Relaxed structures: Im-3m Ta(111) on Cmm2 V2MoO8(010)

3 cells of Ta(111) on 4 of V2MoO8(010), with [11-2] along [001]; the film is strained by +4.6% and −0.9% in the plane and −1.6% along its normal. The learned potential PET-MAD placed the film on the substrate, for up to three pairs of terminations. DFT then relaxed up to 6 Å on each side of the interface, with the rest of the substrate held and the rest of the film rigid, and the same atoms of each slab alone.

The interface (Mo12O96Ta39V24), relaxed in r2SCAN+rVV10:
171
Lattice="0 7.9982 0 -7.3084 -3.9991 0 0 0 53.76" pbc="T T F"
O -5.604 -0.55 7.215
O -1.95 -0.55 7.215
O -5.604 3.449 7.215
O -1.95 3.449 7.215
O -3.72 1.367 7.383
O -0.066 1.367 7.383
O -3.72 5.366 7.383
O -0.066 5.366 7.383
V -7.241 -0.22 7.62
V -3.586 -0.22 7.62
V -7.241 3.779 7.62
V -3.586 3.779 7.62
O -3.655 -0.401 9.354
O -3.655 3.598 9.354
O -0.001 3.598 9.354
O -0.001 7.597 9.354
O -5.537 -0.471 11.232
O -1.883 -0.471 11.232
Mo -3.784 -0.087 11.224
O -3.74 1.61 11.226
O -0.086 1.61 11.226
O -5.537 3.528 11.232
O -1.883 3.528 11.232
Mo -3.784 3.912 11.224
Mo -0.13 3.912 11.224
O -3.74 5.609 11.226
O -0.086 5.609 11.226
Mo -0.13 7.912 11.224
O -3.654 -0.395 13.091
O -3.654 3.604 13.091
O 0 3.604 13.091
O 0 7.604 13.091
V -3.654 -0.026 14.823
O -3.654 1.577 14.815
O 0 1.577 14.815
V -3.654 3.973 14.823
V 0 3.973 14.823
O -3.654 5.576 14.815
O 0 5.576 14.815
V 0 7.972 14.823
O -5.481 -0.349 15.225
O -1.827 -0.349 15.225
O -5.481 3.65 15.225
O -1.827 3.65 15.225
O -3.654 -0.349 16.802
O -3.654 3.65 16.802
O 0 3.65 16.802
O 0 7.649 16.802
O -5.481 -2.422 17.212
V -5.481 -0.026 17.204
V -1.827 -0.026 17.204
O -5.481 1.577 17.212
O -1.827 1.577 17.212
V -5.481 3.973 17.204
V -1.827 3.973 17.204
O -1.827 5.576 17.212
O -5.481 -0.395 18.936
O -1.827 -0.395 18.936
O -5.481 3.604 18.936
O -1.827 3.604 18.936
O -5.481 -2.396 20.813
O -3.654 -0.464 20.813
Mo -5.481 -0.102 20.813
Mo -1.827 -0.102 20.813
O -5.481 1.603 20.813
O -1.827 1.603 20.813
O -3.654 3.535 20.813
O 0 3.535 20.813
Mo -5.481 3.897 20.813
Mo -1.827 3.897 20.813
O -1.827 5.603 20.813
O 0 7.534 20.813
O -5.481 -0.395 22.69
O -1.827 -0.395 22.69
O -5.481 3.604 22.69
O -1.827 3.604 22.69
O -5.481 -2.422 24.414
V -5.481 -0.026 24.422
V -1.827 -0.026 24.422
O -5.481 1.577 24.414
O -1.827 1.577 24.414
V -5.481 3.973 24.422
V -1.827 3.973 24.422
O -1.827 5.576 24.414
O -3.654 -0.349 24.824
O -3.654 3.65 24.824
O 0 3.65 24.824
O 0 7.649 24.824
O -5.481 -0.349 26.401
O -1.827 -0.349 26.401
O -5.481 3.65 26.401
O -1.827 3.65 26.401
V -3.654 -0.026 26.803
O -3.654 1.577 26.811
O 0 1.577 26.811
V -3.654 3.973 26.803
V 0 3.973 26.803
O -3.654 5.576 26.811
O 0 5.576 26.811
V 0 7.972 26.803
O -3.654 -0.395 28.536
O -3.654 3.604 28.536
O 0 3.604 28.536
O 0 7.604 28.536
O -1.827 -0.51 30.352
Mo -3.671 -0.175 30.369
Mo -3.665 3.822 30.382
Mo -0.022 3.854 30.359
O -3.665 5.522 30.406
O -0.035 5.562 30.429
Mo -0.023 7.828 30.374
O -7.295 -2.465 30.53
O -5.498 -0.525 30.467
O -1.834 3.432 30.466
O -3.678 1.527 30.563
O -5.496 3.447 30.55
O -3.46 -0.718 32.282
O -7.295 -0.268 32.397
O -3.614 3.702 32.496
O -0.279 7.475 32.477
O -5.54 -1.628 33.795
V -4.055 -0.51 33.836
O -3.888 1.392 33.941
V -6.875 -0.335 33.998
V -3.809 3.275 34.102
V -0.294 7.329 34.134
O -6.907 1.516 34.511
O -5.665 3.538 34.561
O -1.394 3.381 34.654
O -2.349 -0.947 34.802
O -0.468 0.829 35.351
O -3.562 4.801 35.376
Ta -1.453 5.255 35.376
Ta -5.725 -2.655 35.537
Ta -3.467 1.179 35.88
Ta -5.926 2.313 36.335
Ta -0.972 2.506 36.499
Ta -3.46 -1.426 36.703
Ta -0.847 -0.23 37.319
Ta -3.502 3.744 37.292
Ta -5.854 -0.289 37.381
Ta -0.985 5.047 38.205
Ta -5.847 -2.935 38.34
Ta -3.394 1.053 38.49
Ta -5.873 2.37 39.277
Ta -0.963 2.389 39.337
Ta -3.397 -1.662 39.386
Ta -0.954 -0.323 40.217
Ta -3.42 3.662 40.226
Ta -5.888 -0.297 40.253
Ta -5.87 -2.992 41.149
Ta -3.434 1.007 41.149
Ta -0.998 5.007 41.149
Ta -3.432 -1.671 42.099
Ta -5.868 2.328 42.099
Ta -0.996 2.328 42.099
Ta -5.866 -0.345 43.035
Ta -0.994 -0.345 43.035
Ta -3.43 3.654 43.035
Ta -5.864 -3.028 43.921
Ta -3.428 0.971 43.921
Ta -0.992 4.971 43.921
Ta -3.423 -1.699 45.029
Ta -5.859 2.3 45.029
Ta -0.987 2.3 45.029
Ta -5.861 -0.385 45.746
Ta -0.989 -0.385 45.746
Ta -3.425 3.614 45.746
Ta -5.862 -3.075 46.475
Ta -3.426 0.924 46.475
Ta -0.989 4.923 46.475

The strained slab of Im-3m Ta(111) alone (Ta39), relaxed in r2SCAN+rVV10:
39
Lattice="0 7.9982 0 -7.3084 -3.9991 0 0 0 24" pbc="T T F"
Ta -5.82 -2.909 6.741
Ta -3.381 1.091 6.741
Ta -0.948 5.091 6.741
Ta -3.402 -1.595 7.442
Ta -5.838 2.404 7.442
Ta -0.966 2.405 7.442
Ta -5.859 -0.271 8.177
Ta -0.987 -0.271 8.175
Ta -3.422 3.728 8.176
Ta -5.853 -2.964 9.274
Ta -3.416 1.035 9.274
Ta -0.98 5.034 9.274
Ta -3.413 -1.649 10.183
Ta -5.849 2.35 10.183
Ta -0.977 2.35 10.183
Ta -5.856 -0.318 11.066
Ta -0.984 -0.318 11.066
Ta -3.42 3.681 11.066
Ta -5.858 -2.996 11.994
Ta -3.422 1.003 11.994
Ta -0.986 5.002 11.994
Ta -3.42 -1.676 12.944
Ta -5.856 2.323 12.944
Ta -0.984 2.323 12.944
Ta -5.854 -0.35 13.88
Ta -0.982 -0.35 13.88
Ta -3.418 3.649 13.88
Ta -5.852 -3.032 14.766
Ta -3.416 0.967 14.766
Ta -0.98 4.966 14.766
Ta -3.411 -1.704 15.874
Ta -5.847 2.295 15.874
Ta -0.975 2.295 15.874
Ta -5.849 -0.39 16.592
Ta -0.977 -0.39 16.592
Ta -3.413 3.609 16.592
Ta -5.85 -3.08 17.32
Ta -3.414 0.919 17.32
Ta -0.978 4.918 17.32
